Relaxed structures from a DFT study of one Ar atom in amorphous Si3N4

They can include metastable forms, forms that only their symmetry keeps from distorting, and reference structures, such as a clean host or a free molecule. Many lattices were held, and may come from another functional. Learned potentials proposed many of the starting structures, and made any amorphous part.

A cell of the film with one added Ar (1 Ar, 64 N and 48 Si atoms), relaxed in r2SCAN+rVV10:
113
Lattice="10.575 -0.0639 0.2611 -0.0641 10.5987 0.2634 0.2628 0.2641 11.0132" pbc="T T T"
N 5.786 4.838 0.343
N 2.049 1.35 0.424
Si 6.702 3.351 0.38
Si 6.729 6.368 0.392
Si 9.26 4.969 0.475
N 1.394 6.824 0.746
Si 4.163 4.89 0.947
N 8.301 3.677 1.003
Si 2.792 7.72 1.182
Si 5.809 0.797 1.542
N 4.05 6.523 1.697
Si 2.892 2.007 1.827
N 6.418 2.357 1.795
N 7.32 10.518 1.823
N 10.286 10.403 1.91
N 3.538 3.647 1.986
N 9.561 5.65 2.041
N 6.882 6.54 2.104
N 4.952 8.864 2.097
N 4.151 0.774 2.229
Si 0.46 6.491 2.212
N 2.3 9.056 2.243
Si 8.816 0.061 2.501
Si 7.958 2.875 2.515
Si 5.367 7.234 2.628
Si 0.728 9.533 2.744
Si 3.724 9.741 2.936
N 1.612 2.519 3.02
Si 8.108 5.684 3.007
N 9.1 1.692 3.127
Si 2.431 4.083 3.222
N 10.588 7.918 3.217
N 1.506 5.605 3.258
Si 0.199 1.761 3.679
N 7.591 4.123 3.666
N 8.395 9.464 3.971
N 0.575 10.639 4.14
N 5.377 7.155 4.331
N 8.357 6.672 4.363
Si 9.346 8.062 4.355
N 3.752 9.315 4.568
N 3.13 4.545 4.742
Si 1.916 5.749 4.969
Si 6.793 3.869 5.203
Si 6.891 6.886 5.225
N 6.253 0.202 5.324
Si 4.083 7.774 5.333
N 5.29 2.979 5.478
Si 7.626 9.865 5.483
N 10.477 2.314 5.562
N 0.661 5.006 5.823
N 10.16 8.432 5.841
Si 4.655 9.993 5.834
N 6.454 5.391 5.925
N 2.656 7.009 5.9
N 8.985 0.146 5.953
Si 10.584 10.126 5.989
Si 3.807 3.69 6.053
N 7.767 2.882 6.245
N 7.311 8.268 6.179
N 4.023 0.704 6.281
Si 5.561 1.499 6.323
Si 9.048 1.792 6.348
Si 0.841 3.38 6.351
N 2.418 2.709 6.553
N 1.058 0.214 6.832
N 4.745 8.516 6.751
Si 2.612 1.068 7.117
Si 9.695 7.772 7.355
N 4.305 4.567 7.538
Si 5.857 5.298 7.53
Si 10.392 5.43 7.497
N 8.844 6.247 7.532
N 0.485 6.992 7.611
Si 2.118 7.31 7.606
Si 6.254 8.344 7.601
N 5.996 1.794 7.967
Si 7.382 2.813 8
N 8.781 1.556 8.102
N 10.533 3.802 8.129
N 7.053 4.422 8.423
N 6.273 6.777 8.373
N 2.132 8.831 8.376
N 9.638 9.134 8.408
N 6.79 9.668 8.422
Si 0.65 9.764 8.482
Si 8.311 10.224 8.623
N 3.228 0.768 8.803
Si 7.779 5.929 8.811
N 2.467 6.145 8.767
Si 3.343 4.697 8.978
N 2.287 3.32 9.211
Si 0.627 3.561 9.441
Si 5.801 1.626 9.662
Si 2.707 9.787 9.672
Si 8.907 1.655 9.858
Si 3.169 2.073 9.977
N 7.371 2.475 10.075
N 1.056 10.254 10.101
N 8.582 10.596 10.308
N 4.694 2.61 10.404
N 0.43 4.998 10.416
Si 1.892 5.994 10.441
N 8.354 6.107 10.446
N 10.432 2.11 10.453
N 3.409 5.194 10.649
N 5.912 0.244 10.836
N 3.667 8.884 10.783
Si 0.775 0.883 11.018
N 6.662 8.365 11.017
Si 7.455 9.943 11.335
Ar 9.709 8.332 11.433
Si 5.209 9.219 11.356

A cell of the film with one added Ar (1 Ar, 64 N and 48 Si atoms), relaxed in r2SCAN+rVV10:
113
Lattice="10.575 -0.0639 0.2611 -0.0641 10.5987 0.2634 0.2628 0.2641 11.0132" pbc="T T T"
N 5.746 4.857 0.299
Si 6.691 3.38 0.357
Si 9.209 5.104 0.386
Si 6.685 6.402 0.382
Si 4.943 8.975 0.354
N 2.074 1.309 0.466
N 1.352 6.872 0.706
Si 4.125 4.888 0.935
N 8.276 3.776 0.966
Si 2.774 7.726 1.164
Ar 0.39 3.486 1.41
Si 5.848 0.807 1.543
N 4.01 6.515 1.693
N 6.447 2.374 1.771
N 7.329 10.518 1.834
Si 2.959 1.956 1.893
N 9.503 5.811 1.946
N 10.276 10.356 1.903
N 3.556 3.622 1.995
N 6.827 6.53 2.096
N 4.949 8.845 2.099
N 4.216 0.751 2.243
Si 0.447 6.513 2.183
N 2.307 9.06 2.24
Si 8.83 0.06 2.511
Si 7.984 2.9 2.487
Si 5.327 7.215 2.632
Si 0.73 9.512 2.746
Si 3.739 9.728 2.94
Si 8.088 5.715 2.968
N 0.027 7.973 2.982
N 9.127 1.693 3.118
N 1.821 2.375 3.248
N 1.496 5.564 3.235
Si 2.499 4.043 3.276
Si 0.278 1.709 3.741
N 7.62 4.135 3.655
N 8.395 9.463 3.976
N 0.568 10.588 4.157
N 8.338 6.678 4.343
N 5.355 7.141 4.334
Si 9.339 8.058 4.359
N 3.753 9.323 4.572
N 3.163 4.579 4.768
Si 1.908 5.754 4.948
Si 6.82 3.866 5.204
Si 6.879 6.881 5.217
N 6.251 0.203 5.333
Si 4.076 7.78 5.331
N 5.305 2.981 5.482
Si 7.62 9.859 5.485
N 10.487 2.284 5.581
N 0.666 4.995 5.808
Si 4.65 9.998 5.841
N 6.462 5.383 5.928
N 2.64 7.026 5.875
N 10.146 8.413 5.852
N 8.983 0.131 5.959
Si 10.575 10.099 6.009
Si 3.821 3.692 6.072
N 7.288 8.265 6.168
N 4.023 0.706 6.299
Si 5.562 1.501 6.33
N 7.788 2.883 6.263
Si 0.848 3.37 6.34
Si 9.052 1.771 6.368
N 2.425 2.714 6.565
N 1.049 0.204 6.849
N 4.729 8.519 6.756
Si 2.605 1.069 7.127
Si 9.716 7.751 7.365
Si 5.86 5.288 7.534
Si 10.392 5.413 7.484
N 8.851 6.243 7.527
N 4.315 4.548 7.563
N 0.506 6.966 7.599
Si 2.133 7.317 7.58
Si 6.243 8.346 7.594
N 6 1.799 7.972
Si 7.393 2.812 8.022
N 8.775 1.514 8.119
N 10.51 3.77 8.085
N 7.069 4.432 8.442
N 6.259 6.779 8.358
N 2.136 8.829 8.37
N 9.643 9.101 8.422
N 6.792 9.657 8.428
Si 0.646 9.742 8.501
Si 8.317 10.189 8.644
N 3.203 0.776 8.819
Si 7.77 5.964 8.796
N 2.536 6.181 8.751
Si 3.336 4.695 8.998
N 2.257 3.327 9.234
Si 0.591 3.584 9.399
Si 5.796 1.632 9.663
Si 2.706 9.781 9.671
Si 8.918 1.619 9.87
Si 3.151 2.077 10.003
N 7.382 2.464 10.071
N 1.051 10.205 10.125
N 0.331 5.142 10.205
N 8.632 10.539 10.341
N 10.445 2.098 10.438
N 4.686 2.626 10.393
Si 1.847 6.051 10.38
N 8.323 6.252 10.42
N 3.317 5.18 10.681
N 5.925 0.258 10.843
N 3.675 8.891 10.779
Si 0.787 0.845 11.024
N 6.654 8.387 11.024
Si 7.463 9.938 11.349

A cell of the film with one added Ar (1 Ar, 64 N and 48 Si atoms), relaxed in r2SCAN+rVV10:
113
Lattice="10.575 -0.0639 0.2611 -0.0641 10.5987 0.2634 0.2628 0.2641 11.0132" pbc="T T T"
N 5.815 4.831 0.325
N 2.045 1.349 0.407
Si 6.736 3.354 0.365
Si 9.246 5.017 0.439
Si 6.73 6.387 0.401
N 1.403 6.822 0.762
Si 4.184 4.886 0.931
N 8.329 3.692 0.978
Si 2.798 7.79 1.058
Si 5.823 0.825 1.535
N 4.13 6.565 1.552
Si 2.899 2.009 1.802
N 6.447 2.376 1.781
N 7.306 10.524 1.844
N 10.231 10.361 1.862
N 3.498 3.669 1.988
N 9.484 5.758 1.962
N 6.87 6.552 2.114
N 4.921 8.882 2.089
N 2.295 9.251 2.057
N 4.186 0.824 2.226
Si 0.406 6.441 2.193
Si 8.809 0.056 2.502
Si 7.988 2.891 2.499
Si 5.377 7.261 2.618
Si 0.714 9.551 2.671
N 0.05 7.975 2.931
Si 3.719 9.809 2.915
N 1.626 2.43 3.012
Si 8.096 5.708 3
N 9.111 1.69 3.116
Si 2.334 4.018 3.216
N 1.2 5.341 3.302
Ar 2.661 7.299 3.551
Si 0.199 1.732 3.682
N 7.622 4.133 3.662
N 8.405 9.452 3.968
N 0.557 10.608 4.113
N 5.39 7.189 4.341
Si 9.377 8.06 4.341
N 8.374 6.679 4.362
N 3.777 9.366 4.575
N 3.087 4.518 4.718
Si 1.864 5.665 5.04
Si 6.822 3.879 5.208
Si 6.907 6.899 5.226
N 6.285 0.226 5.329
Si 4.102 7.795 5.402
N 5.308 3.001 5.473
Si 7.641 9.862 5.482
N 10.479 2.293 5.569
N 10.193 8.404 5.835
Si 4.68 10.037 5.827
N 9.006 0.129 5.938
N 0.633 4.971 5.914
N 6.471 5.4 5.928
Si 3.803 3.687 6.04
N 2.71 6.925 6.026
Si 10.6 10.106 5.976
N 7.327 8.273 6.195
N 4.047 0.742 6.28
Si 5.587 1.527 6.325
N 7.785 2.881 6.266
Si 9.05 1.764 6.358
Si 0.816 3.344 6.396
N 2.411 2.706 6.555
N 1.071 0.196 6.823
N 4.766 8.574 6.772
Si 2.619 1.066 7.102
Si 9.701 7.753 7.35
N 4.302 4.561 7.534
Si 5.855 5.297 7.529
N 8.835 6.241 7.536
Si 10.371 5.41 7.567
Si 6.266 8.361 7.614
N 0.476 6.974 7.651
Si 2.114 7.278 7.652
N 6.009 1.805 7.971
Si 7.4 2.817 8.03
N 8.786 1.503 8.114
N 10.488 3.767 8.179
N 7.053 4.432 8.442
N 6.259 6.785 8.371
N 2.145 8.823 8.357
N 9.644 9.113 8.402
Si 0.654 9.734 8.481
N 6.802 9.671 8.452
Si 8.33 10.194 8.657
N 3.221 0.774 8.783
Si 7.767 5.955 8.816
N 2.455 6.129 8.813
Si 3.338 4.683 8.976
N 2.278 3.311 9.2
Si 0.624 3.542 9.473
Si 2.721 9.795 9.63
Si 5.807 1.621 9.658
Si 8.93 1.617 9.866
Si 3.166 2.069 9.967
N 7.396 2.459 10.062
N 1.067 10.206 10.105
N 4.694 2.597 10.4
N 0.433 4.986 10.44
N 8.374 6.195 10.438
N 8.65 10.54 10.351
N 10.443 2.082 10.465
Si 1.902 5.96 10.469
N 3.413 5.147 10.652
N 3.723 8.887 10.688
N 5.937 0.252 10.834
Si 0.779 0.847 11.006
N 6.698 8.383 11.041
Si 5.235 9.229 11.343
Si 7.48 9.945 11.358

A cell of the film with one added Ar (1 Ar, 64 N and 48 Si atoms), relaxed in r2SCAN+rVV10:
113
Lattice="10.575 -0.0639 0.2611 -0.0641 10.5987 0.2634 0.2628 0.2641 11.0132" pbc="T T T"
N 5.824 4.674 0.336
N 1.978 1.3 0.383
Si 4.224 4.013 0.378
Si 6.85 3.273 0.484
Si 9.262 5.023 0.496
Si 6.651 6.348 0.45
Si 4.883 8.823 0.512
N 1.409 6.882 0.713
N 8.389 3.671 1.088
Si 2.743 7.879 1.126
N 4.272 7.222 1.522
Si 5.794 0.6 1.663
N 3.282 3.559 1.748
N 7.421 10.528 1.731
Si 2.711 1.93 1.843
N 6.471 2.253 1.864
N 10.274 10.376 1.895
N 9.557 5.754 2.02
N 6.916 6.605 2.137
Si 0.458 6.572 2.166
N 4.025 0.882 2.313
N 2.299 9.133 2.272
N 5.179 9.335 2.291
Si 8.815 0.032 2.475
Si 7.996 2.842 2.596
Si 5.52 7.554 2.675
Si 0.723 9.579 2.752
N 1.473 2.535 2.993
Si 8.144 5.718 3.035
Si 3.67 9.861 3.03
Si 2.321 4.088 3.096
N 9.089 1.638 3.171
Ar 5.154 4.739 3.177
N 1.505 5.659 3.195
N 10.578 7.969 3.197
Si 0.127 1.762 3.714
N 7.746 4.12 3.743
N 8.342 9.473 3.978
N 0.551 10.66 4.155
Si 9.34 8.101 4.337
N 8.374 6.701 4.396
N 5.443 7.33 4.368
N 3.673 9.359 4.642
N 2.996 4.451 4.677
Si 1.882 5.738 4.923
Si 6.823 3.885 5.239
Si 6.918 6.927 5.267
Si 4.077 7.814 5.347
N 6.229 0.214 5.38
N 5.292 2.997 5.508
Si 7.607 9.885 5.506
N 10.427 2.331 5.589
N 0.61 5.031 5.796
N 10.143 8.46 5.816
N 6.452 5.421 5.926
N 2.666 6.979 5.865
Si 4.623 10.02 5.888
N 8.963 0.162 5.966
Si 3.76 3.678 5.997
Si 10.56 10.141 5.995
N 4 0.742 6.32
N 7.726 2.871 6.301
Si 0.8 3.412 6.341
N 7.347 8.287 6.259
Si 5.544 1.528 6.384
Si 9.019 1.796 6.393
N 2.372 2.73 6.557
N 1.015 0.234 6.838
N 4.729 8.533 6.785
Si 2.561 1.099 7.112
Si 9.608 7.786 7.305
N 4.253 4.614 7.458
Si 5.828 5.317 7.526
Si 10.36 5.464 7.484
N 0.44 7.043 7.526
Si 2.072 7.355 7.548
N 8.804 6.244 7.567
Si 6.228 8.363 7.647
N 8.735 1.557 8.132
N 5.932 1.833 8.054
Si 7.344 2.822 8.053
N 10.505 3.84 8.129
N 2.129 8.871 8.325
N 6.238 6.786 8.397
N 9.597 9.122 8.379
N 7.001 4.434 8.45
Si 0.605 9.737 8.464
N 6.751 9.692 8.468
Si 8.288 10.209 8.629
N 2.37 6.196 8.726
N 3.173 0.837 8.799
Si 3.253 4.772 8.842
Si 7.742 5.94 8.855
N 2.247 3.372 9.2
Si 0.581 3.591 9.448
Si 2.674 9.844 9.635
Si 5.785 1.642 9.759
Si 8.893 1.608 9.876
Si 3.059 2.097 9.966
N 7.372 2.46 10.123
N 1 10.216 10.071
N 8.627 10.535 10.304
N 10.408 2.111 10.442
N 0.44 5.024 10.443
Si 1.925 6.023 10.432
N 4.611 2.719 10.455
N 3.503 5.267 10.5
N 8.326 6.148 10.497
N 3.62 9.051 10.774
N 5.863 0.262 10.863
Si 0.712 0.833 10.982
N 6.652 8.377 11.076
Si 7.418 9.952 11.284

A cell of the film (64 N and 48 Si atoms), relaxed in r2SCAN+rVV10:
112
Lattice="10.575 -0.0639 0.2611 -0.0641 10.5987 0.2634 0.2628 0.2641 11.0132" pbc="T T T"
N 5.799 4.853 0.327
N 2.041 1.327 0.426
Si 6.711 3.362 0.371
Si 6.746 6.392 0.4
Si 4.951 8.959 0.352
Si 9.263 5.014 0.46
N 1.369 6.856 0.714
Si 4.168 4.897 0.934
N 8.306 3.709 0.989
Si 2.784 7.725 1.171
Si 5.807 0.814 1.545
N 4.039 6.524 1.693
Si 2.886 2.006 1.822
N 6.428 2.372 1.787
N 7.309 10.531 1.838
N 10.256 10.359 1.887
N 3.532 3.65 1.968
N 9.54 5.714 2.011
N 6.867 6.543 2.114
N 4.947 8.862 2.103
N 4.151 0.778 2.23
Si 0.449 6.518 2.185
N 2.297 9.059 2.238
Si 8.813 0.058 2.502
Si 7.971 2.89 2.502
Si 5.353 7.232 2.635
Si 0.719 9.531 2.728
Si 3.72 9.744 2.937
N 1.609 2.525 3.013
Si 8.104 5.699 3.005
N 9.11 1.697 3.108
Si 2.426 4.091 3.205
N 1.494 5.614 3.238
N 10.575 7.927 3.206
Si 0.199 1.764 3.678
N 7.612 4.127 3.67
N 8.385 9.467 3.973
N 0.571 10.641 4.126
N 5.373 7.15 4.339
Si 9.34 8.068 4.349
N 8.354 6.677 4.366
N 3.753 9.319 4.571
N 3.125 4.544 4.729
Si 1.908 5.749 4.954
Si 6.813 3.868 5.214
Si 6.891 6.885 5.233
N 6.254 0.204 5.335
Si 4.082 7.776 5.335
N 5.302 2.981 5.479
Si 7.625 9.866 5.489
N 10.478 2.304 5.567
N 0.659 4.998 5.814
N 10.162 8.433 5.832
Si 4.655 9.995 5.838
N 8.99 0.144 5.944
N 6.466 5.388 5.938
N 2.655 7.006 5.888
Si 3.811 3.692 6.045
Si 10.587 10.127 5.982
N 7.311 8.27 6.188
N 4.024 0.706 6.29
Si 5.561 1.503 6.331
N 7.782 2.885 6.271
Si 0.843 3.376 6.347
Si 9.052 1.779 6.367
N 2.421 2.708 6.552
N 1.055 0.2 6.837
N 4.744 8.517 6.755
Si 2.606 1.063 7.119
Si 9.694 7.764 7.34
N 4.314 4.563 7.54
Si 5.868 5.293 7.544
Si 10.391 5.423 7.49
N 8.844 6.242 7.526
N 0.485 6.986 7.591
Si 2.118 7.301 7.591
Si 6.252 8.347 7.608
N 5.996 1.8 7.975
Si 7.391 2.811 8.028
N 8.778 1.517 8.121
N 10.534 3.795 8.128
N 6.276 6.78 8.38
N 2.139 8.818 8.368
N 9.635 9.108 8.41
N 6.787 9.665 8.439
N 7.07 4.429 8.454
Si 0.646 9.733 8.489
N 2.457 6.131 8.749
Si 8.316 10.19 8.655
N 3.208 0.76 8.807
Si 7.79 5.952 8.82
Si 3.34 4.693 8.973
N 2.287 3.316 9.218
Si 0.625 3.554 9.445
Si 5.798 1.62 9.667
Si 2.704 9.771 9.67
Si 8.918 1.619 9.873
Si 3.162 2.063 9.982
N 7.382 2.456 10.077
N 1.047 10.201 10.115
N 8.632 10.54 10.349
N 4.689 2.601 10.41
N 0.43 4.998 10.412
Si 1.885 6.004 10.424
N 10.439 2.091 10.453
N 8.392 6.202 10.451
N 3.41 5.213 10.639
N 5.921 0.245 10.841
N 3.679 8.883 10.779
Si 0.768 0.847 11.013
N 6.676 8.375 11.037
Si 7.463 9.943 11.359

A cell of the film (64 N and 48 Si atoms), relaxed in r2SCAN+rVV10:
112
Lattice="10.6199 -0.1581 -0.1058 -0.1581 10.6905 -0.1411 -0.1058 -0.1411 10.4792" pbc="T T T"
N 7.166 5.93 -0.073
Si 0.376 1.453 0.147
Si 9.952 3.574 0.159
N 8.566 9.397 0.229
N 4.099 1.62 0.252
N 9.402 1.921 0.3
Si 8.844 5.762 0.317
N 3.468 9.453 0.337
N 5.409 4.224 0.361
N 2.195 6.561 0.398
Si 6.984 10.075 0.367
Si 4.616 8.102 0.636
N 9.869 6.995 0.83
N 6.996 0.96 1.125
Si 4.47 3.081 1.146
Si 3.366 0.322 1.181
Si 5.983 5.634 1.19
N 6.055 8.899 1.228
N 8.954 4.401 1.334
Si 0.937 7.309 1.358
N 1.638 1.106 1.496
N 2.978 3.946 1.542
Si 9.393 8.502 1.458
N 4.594 6.636 1.605
N 0.484 9.072 1.724
Si 3.047 5.727 2.02
Si 1.908 2.856 2.383
N 5.339 2.454 2.533
Si 0.584 10.618 2.518
N 9.874 0.442 2.739
Si 6.834 1.517 2.717
N 6.744 5.302 2.694
N 3.796 0.183 2.838
N 0.338 3.341 2.797
N 1.538 6.428 2.784
N 8.292 8.12 2.803
Si 8.23 4.395 2.872
Si 6.695 8.826 2.918
N 8.083 2.638 3.166
Si 9.711 1.975 3.336
N 6.752 -0.151 3.612
Si 4.245 1.708 3.575
N 3.977 5.297 3.739
N 2.848 2.605 3.828
N 9.393 5.341 3.938
Si 5.598 5.834 3.867
Si 2.96 9.937 4.003
Si 9.089 7.185 4.139
N 5.767 7.715 4.059
N 2.854 8.222 4.149
N 1.361 10.528 4.099
Si 0.134 4.296 4.31
Si 1.443 7.293 4.33
N -0.049 8.215 4.42
Si 3.215 4.067 4.696
N 10.108 2.692 4.927
N 5.141 1.528 4.977
Si 4.305 8.184 5.041
Si 5.89 0.023 5.09
N 1.645 4.619 5.117
N 4.278 9.867 5.143
Si 0.193 9.79 5.157
N 6.364 5.551 5.37
N 9.722 0.068 5.539
N 8.176 7.613 5.542
Si 6.513 7.186 5.89
N 1.404 6.934 6.073
Si 10.221 1.644 6.208
N 4.033 3.668 6.181
Si 5.159 2.366 6.413
N 6.657 10.495 6.385
N 6.728 2.952 6.465
N 4.827 7.47 6.452
Si 8.514 -0.061 6.723
Si 6.717 4.636 6.699
Si 1.648 5.39 6.663
N 0.827 9.571 6.776
Si 8.539 7.733 7.236
N 8.348 4.548 7.314
N 8.908 1.523 7.372
N 0.978 1.734 7.359
Si 0.899 7.966 7.356
Si 7.937 2.857 7.649
N 0.553 4.463 7.622
N 9.985 6.922 7.738
N 6.932 7.293 7.668
N 8.782 9.349 7.653
Si 3.945 4.325 7.79
N 5.015 1.414 7.91
N 2.887 5.625 7.886
Si 9.781 5.195 8.004
Si 6.007 0.014 8.058
Si 1.146 0.169 8.071
N 5.587 4.731 8.1
Si 5.312 7.745 8.093
Si 1.301 3.112 8.444
N 4.89 9.411 8.448
N 3.038 3.099 8.633
N 2.068 8.102 8.615
N 2.682 0.184 8.812
Si 3.691 1.573 9.019
Si 3.205 9.349 9.065
Si 8.93 9.932 9.21
N 7.345 0.08 9.339
N 7.305 2.912 9.297
Si 2.772 6.658 9.296
N 0.063 0.042 9.485
N 4.435 7.186 9.509
Si 6.383 4.36 9.564
N 9.631 4.786 9.616
N 0.722 2.874 10.043
Si 7.685 1.594 10.308

A cell of the film with one added Ar (1 Ar, 64 N and 48 Si atoms), relaxed in r2SCAN+rVV10:
113
Lattice="10.6199 -0.1581 -0.1058 -0.1581 10.6905 -0.1411 -0.1058 -0.1411 10.4792" pbc="T T T"
N 7.168 5.934 -0.068
Si 0.36 1.456 0.186
N 4.104 1.634 0.236
Si 9.95 3.578 0.182
N 8.536 9.376 0.239
N 9.386 1.933 0.28
N 5.397 4.244 0.347
Si 8.839 5.753 0.325
N 3.465 9.457 0.33
N 2.199 6.564 0.39
Si 6.967 10.075 0.376
Si 4.612 8.104 0.629
N 9.869 6.983 0.817
N 7.001 0.961 1.128
Si 4.476 3.093 1.131
Si 3.363 0.335 1.157
Si 5.983 5.639 1.191
N 6.043 8.897 1.23
Si 0.933 7.302 1.346
N 8.962 4.403 1.355
Si 9.385 8.482 1.449
N 1.642 1.102 1.499
N 2.985 3.959 1.526
N 4.594 6.641 1.596
N 0.471 9.059 1.696
Si 3.051 5.732 2.009
Si 1.92 2.865 2.373
N 5.37 2.47 2.5
Si 0.576 10.597 2.492
N 9.878 0.447 2.725
Si 6.857 1.518 2.72
N 6.749 5.291 2.691
N 3.812 0.199 2.809
N 0.355 3.331 2.831
N 1.533 6.419 2.776
N 8.298 8.095 2.799
Si 8.238 4.388 2.888
Si 6.707 8.811 2.906
N 8.104 2.633 3.185
Si 9.728 1.965 3.362
N 6.641 10.524 3.45
Si 4.29 1.719 3.543
N 3.987 5.318 3.731
N 2.9 2.634 3.79
Si 5.615 5.833 3.866
Si 2.977 9.901 3.932
N 9.4 5.331 3.958
N 5.785 7.699 4.043
N 1.356 10.457 4.04
Si 9.091 7.174 4.146
N 2.865 8.195 4.13
Si 0.146 4.285 4.337
Si 1.441 7.285 4.323
N -0.05 8.205 4.424
Si 3.242 4.087 4.682
N 5.252 1.552 4.921
N 10.125 2.679 4.962
Si 4.323 8.171 5.008
N 4.321 9.848 5.045
Si 5.924 0.013 5.053
N 1.665 4.602 5.139
Si 0.188 9.784 5.152
N 6.382 5.562 5.368
N 9.718 0.069 5.55
N 8.182 7.625 5.546
Si 6.518 7.198 5.884
Ar 2.78 1.135 6.107
N 1.4 6.934 6.072
N 4.092 3.697 6.152
Si 10.157 1.648 6.264
Si 5.21 2.38 6.379
N 4.829 7.48 6.436
N 6.641 10.454 6.373
N 6.755 2.98 6.454
Si 8.491 -0.088 6.72
Si 6.728 4.657 6.704
Si 1.655 5.394 6.676
N 0.799 9.586 6.797
Si 8.536 7.732 7.244
N 8.353 4.557 7.333
N 8.818 1.493 7.377
Si 0.891 7.97 7.354
N 0.783 1.757 7.554
Si 7.92 2.866 7.668
N 0.563 4.489 7.656
N 9.982 6.928 7.748
N 6.926 7.299 7.666
N 8.776 9.347 7.668
Si 3.955 4.322 7.771
N 5.035 1.431 7.901
N 2.905 5.628 7.878
Si 5.998 0.012 8.047
Si 9.781 5.204 8.022
N 5.591 4.741 8.097
Si 5.301 7.754 8.079
Si 1.074 0.16 8.152
N 4.86 9.42 8.423
Si 1.269 3.136 8.514
N 3.018 3.09 8.591
N 2.064 8.101 8.609
N 2.647 0.196 8.844
Si 3.69 1.579 9.006
Si 3.188 9.357 9.062
Si 8.899 9.92 9.23
N 7.323 0.07 9.344
N 7.287 2.919 9.306
Si 2.779 6.66 9.289
N 4.437 7.192 9.501
N 0.035 0.007 9.563
Si 6.379 4.374 9.563
N 9.622 4.774 9.626
N 0.745 2.899 10.134
Si 7.668 1.594 10.302

A cell of the film with one added Ar (1 Ar, 64 N and 48 Si atoms), relaxed in r2SCAN+rVV10:
113
Lattice="10.6199 -0.1581 -0.1058 -0.1581 10.6905 -0.1411 -0.1058 -0.1411 10.4792" pbc="T T T"
N 7.155 5.945 -0.061
Si 0.362 1.515 0.14
Si 9.933 3.624 0.126
N 4.096 1.611 0.25
N 9.398 1.965 0.325
N 3.45 9.444 0.305
N 8.569 9.425 0.269
N 5.409 4.222 0.361
Si 8.823 5.784 0.366
N 2.178 6.604 0.394
Si 6.98 10.085 0.392
Si 4.609 8.097 0.638
N 6.987 0.974 1.134
Si 4.466 3.077 1.141
N 9.809 6.94 1.092
Si 3.353 0.312 1.167
Si 5.973 5.635 1.194
N 6.036 8.91 1.242
N 8.922 4.384 1.319
Si 0.921 7.267 1.446
N 1.622 1.116 1.484
N 2.975 3.944 1.539
N 4.585 6.633 1.618
Si 9.365 8.526 1.555
N 0.466 9.054 1.832
Si 3.067 5.708 2.047
Si 1.897 2.858 2.382
N 5.328 2.459 2.534
Si 0.576 10.632 2.533
N 9.86 0.443 2.749
Si 6.819 1.524 2.727
N 6.738 5.305 2.696
N 3.786 0.179 2.824
N 0.33 3.342 2.802
N 1.554 6.374 2.814
Si 8.222 4.392 2.871
N 8.257 8.165 2.862
Si 6.661 8.838 2.939
N 8.068 2.641 3.17
Si 9.694 1.98 3.331
N 6.728 -0.14 3.619
Si 4.237 1.701 3.567
N 3.974 5.28 3.744
N 2.841 2.594 3.819
N 9.379 5.334 3.943
Si 5.592 5.834 3.871
Si 2.957 9.945 3.997
Si 9.076 7.181 4.146
N 5.741 7.711 4.06
N 2.864 8.234 4.099
N 1.359 10.54 4.11
Si 0.123 4.285 4.317
Si 1.468 7.291 4.308
N -0.044 8.182 4.466
Si 3.207 4.045 4.699
N 10.078 2.687 4.924
N 5.125 1.523 4.976
Si 4.292 8.184 5.045
Si 5.877 0.023 5.103
N 1.634 4.559 5.131
Si 0.192 9.786 5.155
N 4.262 9.868 5.154
N 6.361 5.548 5.371
N 9.722 0.055 5.545
N 8.142 7.648 5.518
Si 6.505 7.185 5.889
N 1.556 6.901 6.005
Si 10.211 1.642 6.201
N 4.031 3.655 6.183
Si 5.154 2.356 6.412
N 6.659 10.494 6.388
N 6.72 2.942 6.462
N 4.837 7.483 6.461
Si 8.517 -0.077 6.727
Si 6.716 4.628 6.697
Si 1.669 5.359 6.656
N 0.845 9.573 6.766
Si 8.555 7.727 7.188
Si 1.011 7.945 7.231
N 0.988 1.75 7.33
N 8.344 4.526 7.314
N 8.902 1.515 7.366
N 10.022 6.851 7.474
Si 7.929 2.845 7.646
N 0.551 4.458 7.613
N 6.956 7.269 7.664
N 8.781 9.336 7.675
Si 3.952 4.298 7.796
N 5.02 1.404 7.914
N 2.886 5.578 7.904
Si 9.779 5.197 7.96
Si 6.029 0.018 8.068
Si 1.143 0.194 8.052
N 5.589 4.723 8.101
Si 5.342 7.732 8.106
Si 1.303 3.12 8.433
N 2.275 8.062 8.422
N 4.94 9.405 8.473
N 3.038 3.076 8.635
N 2.68 0.172 8.796
Si 3.692 1.559 9.018
Si 3.25 9.352 9.021
Si 8.9 9.982 9.22
N 7.315 2.924 9.302
Si 2.819 6.647 9.283
N 7.358 0.103 9.354
N 0.006 0.193 9.426
N 4.484 7.153 9.53
Si 6.387 4.37 9.567
N 9.642 4.896 9.619
Ar 0.093 8.318 9.693
N 0.707 2.935 10.034
Si 7.687 1.619 10.332
